Relaxed crystal structures

Sr2CoMoO6 (P-1), relaxed in r2SCAN+U:
{"group": "P-1", "cell": {"a": 5.573, "b": 5.582, "c": 5.591, "alpha": 119.52, "beta": 119.88, "gamma": 90.26}, "sites": [["Sr", "2i", 0.2522, 0.7469, 0.4996], ["Co", "1a", 0, 0, 0], ["Mo", "1e", 0.5, 0.5, 0], ["O", "2i", 0.2217, 0.7014, 0.9926], ["O", "2i", 0.2757, 0.2066, 0.9618], ["O", "2i", 0.283, 0.2809, 0.5206]]}

Mg2CoMoO6 (R3), relaxed in r2SCAN+U:
{"group": "R3", "cell": {"a": 5.132, "c": 13.857}, "sites": [["Mo", "3a", 0, 0, 0.158], ["Mg", "3a", 0, 0, 0.3619], ["Co", "3a", 0, 0, 0.647], ["Mg", "3a", 0, 0, 0.8662], ["O", "9b", 0.2896, -0.0032, 0.255], ["O", "9b", 0.3325, 0.3037, 0.0955]]}

Zn2CoMoO6 (R3), relaxed in r2SCAN+U:
{"group": "R3", "cell": {"a": 5.174, "c": 13.846}, "sites": [["Mo", "3a", 0, 0, 0.158], ["Zn", "3a", 0, 0, 0.3687], ["Co", "3a", 0, 0, 0.66], ["Zn", "3a", 0, 0, 0.9092], ["O", "9b", 0.2844, -0.0143, 0.2578], ["O", "9b", 0.32, 0.2982, 0.0939]]}

Ca2CoMoO6 (R3), relaxed in r2SCAN+U:
{"group": "R3", "cell": {"a": 5.498, "c": 13.457}, "sites": [["Mo", "3a", 0, 0, 0.158], ["Ca", "3a", 0, 0, 0.3907], ["Co", "3a", 0, 0, 0.6549], ["Ca", "3a", 0, 0, 0.8938], ["O", "9b", 0.2392, -0.0696, 0.2464], ["O", "9b", 0.3227, 0.2416, 0.0837]]}
